Relaxed structures from a DFT study of the gas-phase addition MoO2I2 + HCHO → Mo(HCOO)(OH)I2

They can include metastable forms and fragments. Learned potentials proposed many of the starting structures.

A free molecule (1 C, 2 H, 2 I, 1 Mo and 3 O atoms, triplet), relaxed in ωB97X-D3(BJ):
9
pbc="F F F"
Mo -0.238 0.141 -0.772
I 1.994 0.76 -1.877
I -1.478 -0.788 -2.833
O -1.248 1.59 -0.252
H -0.899 2.138 0.47
O 0.684 0.258 1.315
C 0.488 -0.969 1.364
H 0.782 -1.588 2.23
O -0.084 -1.542 0.356

A free molecule (1 C, 2 H, 2 I, 1 Mo and 3 O atoms, singlet), relaxed in ωB97X-D3(BJ):
9
pbc="F F F"
Mo 0.287 -0.464 0.609
I 1.888 -0.564 2.619
I 1.188 -2.456 -0.729
O -1.391 -0.788 1.285
H -2.129 -0.854 0.657
O 0.89 1.306 -0.196
C 0.023 1.309 -1.152
H 0.036 2.139 -1.881
O -0.794 0.372 -1.212

The reactants' complex (1 C, 2 H, 2 I, 1 Mo and 3 O atoms, singlet), relaxed in ωB97X-D3(BJ):
9
pbc="F F F"
Mo 1.417 -0.248 0.041
I 1.633 2.237 -0.696
I 0.978 -0.922 2.515
O 0.561 -1.174 -1.045
O 2.987 -0.747 -0.129
C -1.907 0.206 -0.182
H -2.923 0.609 0.009
H -1.79 -0.595 -0.941
O -0.955 0.636 0.429

An intermediate (1 C, 2 H, 2 I, 1 Mo and 3 O atoms, singlet), relaxed in ωB97X-D3(BJ):
9
pbc="F F F"
Mo -0.815 -0.083 0.589
I -2.833 0.949 -0.688
I -1.671 -2.479 0.889
O 1.039 -0.384 0.643
O -1.005 0.754 1.994
C 1.356 0.184 -0.623
H 1.767 -0.578 -1.308
H 2.073 1.012 -0.484
O 0.09 0.624 -1.013
